Relaxed structures: Fm-3m Cu(100) on Fm-3m LaN(100)

9 cells of Cu(100) on 4 of LaN(100), with [01-1] along [011]; the film is strained by −1.2% and −1.2% in the plane and +1.6% along its normal. The learned potential PET-MAD placed the film on the substrate, for up to three pairs of terminations. DFT then relaxed up to 6 Å on each side of the interface, with the rest of the substrate held and the rest of the film rigid, and the same atoms of each slab alone.

The interface (Cu63La36N36), relaxed in r2SCAN+rVV10:
135
Lattice="7.4812 0 0 0 7.4812 0 0 0 48" pbc="T T F"
La 0.002 0.002 6.986
La 3.743 0.002 6.986
La 0.002 3.743 6.986
La 3.743 3.743 6.986
N 1.864 1.858 7.08
N 5.604 1.858 7.08
N 1.864 5.598 7.08
N 5.604 5.598 7.08
N 3.737 0.003 9.432
N 7.477 0.003 9.432
N 3.737 3.743 9.432
N 7.477 3.743 9.432
La 1.873 1.871 9.513
La 5.614 1.871 9.513
La 1.873 5.611 9.513
La 5.614 5.611 9.513
La 0 0 12.107
La 3.741 0 12.107
N 1.87 1.87 12.107
N 5.611 1.87 12.107
La 0 3.741 12.107
La 3.741 3.741 12.107
N 1.87 5.611 12.107
N 5.611 5.611 12.107
N 0 0 14.752
N 3.741 0 14.752
La 1.87 1.87 14.752
La 5.611 1.87 14.752
N 0 3.741 14.752
N 3.741 3.741 14.752
La 1.87 5.611 14.752
La 5.611 5.611 14.752
La 0 0 17.398
La 3.741 0 17.398
N 1.87 1.87 17.398
N 5.611 1.87 17.398
La 0 3.741 17.398
La 3.741 3.741 17.398
N 1.87 5.611 17.398
N 5.611 5.611 17.398
N 0 0 20.043
N 3.741 0 20.043
La 1.87 1.87 20.043
La 5.611 1.87 20.043
N 0 3.741 20.043
N 3.741 3.741 20.043
La 1.87 5.611 20.043
La 5.611 5.611 20.043
La 0 0 22.688
La 3.741 0 22.688
N 1.87 1.87 22.688
N 5.611 1.87 22.688
La 0 3.741 22.688
La 3.741 3.741 22.688
N 1.87 5.611 22.688
N 5.611 5.611 22.688
N 3.741 0 25.308
La 1.857 1.885 25.323
La 5.627 1.886 25.322
La 1.856 5.596 25.323
La 5.628 5.595 25.322
N 7.479 0.002 25.359
N 0.002 3.74 25.39
N 3.737 3.741 25.359
N 1.884 1.854 27.813
N 5.595 1.863 27.809
N 1.88 5.63 27.812
N 5.599 5.62 27.805
La 3.746 7.48 27.771
La 0.001 0.002 27.919
La 3.737 3.741 27.919
La 0.004 3.74 27.993
Cu 2.099 1.63 29.785
Cu 5.385 1.681 29.78
Cu 5.407 5.8 29.775
Cu 2.078 5.853 29.784
Cu 3.779 7.467 30.693
Cu 7.466 1.208 30.8
Cu 2.486 3.747 30.793
Cu 4.835 3.749 30.815
Cu 7.41 3.77 30.793
Cu 7.464 6.34 30.808
Cu 1.769 0.026 31.99
Cu 3.676 1.977 32.008
Cu 3.671 5.499 32.032
Cu 5.73 0.03 32.053
Cu 1.252 2.457 32.346
Cu 6.113 2.451 32.329
Cu 1.253 5.072 32.339
Cu 6.108 5.082 32.322
Cu 7.419 1.225 33.989
Cu 2.481 3.767 33.992
Cu 4.878 3.768 33.978
Cu 7.415 3.769 34.03
Cu 7.418 6.308 33.983
Cu 2.454 1.249 34.061
Cu 4.903 1.254 34.059
Cu 2.451 6.284 34.06
Cu 4.903 6.281 34.057
Cu 1.184 0.026 35.842
Cu 3.678 0.026 35.842
Cu 6.172 0.026 35.842
Cu 1.184 2.52 35.842
Cu 3.678 2.52 35.842
Cu 6.172 2.52 35.842
Cu 1.184 5.014 35.842
Cu 3.678 5.014 35.842
Cu 6.172 5.014 35.842
Cu 2.432 1.274 37.626
Cu 4.926 1.274 37.626
Cu 7.419 1.274 37.626
Cu 2.432 3.768 37.626
Cu 4.926 3.768 37.626
Cu 7.419 3.768 37.626
Cu 2.432 6.262 37.626
Cu 4.926 6.262 37.626
Cu 7.419 6.262 37.626
Cu 1.184 0.025 39.429
Cu 3.677 0.025 39.429
Cu 6.171 0.025 39.429
Cu 1.184 2.519 39.429
Cu 3.677 2.519 39.429
Cu 6.171 2.519 39.429
Cu 1.184 5.012 39.429
Cu 3.677 5.012 39.429
Cu 6.171 5.012 39.429
Cu 2.431 1.272 41.176
Cu 4.925 1.272 41.176
Cu 7.419 1.272 41.176
Cu 2.431 3.766 41.176
Cu 4.925 3.766 41.176
Cu 7.419 3.766 41.176
Cu 2.431 6.26 41.176
Cu 4.925 6.26 41.176
Cu 7.419 6.26 41.176

The strained slab of Fm-3m Cu(100) alone (Cu63), relaxed in r2SCAN+rVV10:
63
Lattice="7.4812 0 0 0 7.4812 0 0 0 24" pbc="T T F"
Cu 2.436 1.27 6.612
Cu 4.93 1.269 6.612
Cu 7.424 1.27 6.612
Cu 2.435 3.763 6.612
Cu 4.929 3.763 6.612
Cu 7.423 3.764 6.612
Cu 2.438 6.257 6.612
Cu 4.931 6.256 6.612
Cu 7.425 6.258 6.612
Cu 1.19 0.022 8.37
Cu 3.684 0.023 8.37
Cu 6.177 0.023 8.37
Cu 1.189 2.516 8.37
Cu 3.683 2.516 8.37
Cu 6.177 2.517 8.37
Cu 1.189 5.01 8.37
Cu 3.683 5.01 8.37
Cu 6.177 5.011 8.37
Cu 2.437 1.269 10.179
Cu 4.93 1.27 10.179
Cu 7.424 1.27 10.179
Cu 2.436 3.763 10.179
Cu 4.93 3.764 10.179
Cu 7.424 3.763 10.179
Cu 2.436 6.257 10.179
Cu 4.93 6.258 10.179
Cu 7.424 6.257 10.179
Cu 1.19 0.023 12.002
Cu 3.683 0.023 12.002
Cu 6.177 0.023 12.002
Cu 1.19 2.517 12.002
Cu 3.683 2.517 12.002
Cu 6.177 2.517 12.002
Cu 1.19 5.01 12.002
Cu 3.683 5.01 12.002
Cu 6.177 5.01 12.002
Cu 2.437 1.27 13.786
Cu 4.931 1.27 13.786
Cu 7.425 1.27 13.786
Cu 2.437 3.764 13.786
Cu 4.931 3.764 13.786
Cu 7.425 3.764 13.786
Cu 2.437 6.258 13.786
Cu 4.931 6.258 13.786
Cu 7.425 6.258 13.786
Cu 1.189 0.021 15.588
Cu 3.683 0.021 15.588
Cu 6.176 0.021 15.588
Cu 1.189 2.515 15.588
Cu 3.683 2.515 15.588
Cu 6.176 2.515 15.588
Cu 1.189 5.009 15.588
Cu 3.683 5.009 15.588
Cu 6.176 5.009 15.588
Cu 2.437 1.268 17.336
Cu 4.931 1.268 17.336
Cu 7.424 1.268 17.336
Cu 2.437 3.762 17.336
Cu 4.931 3.762 17.336
Cu 7.424 3.762 17.336
Cu 2.437 6.256 17.336
Cu 4.931 6.256 17.336
Cu 7.424 6.256 17.336
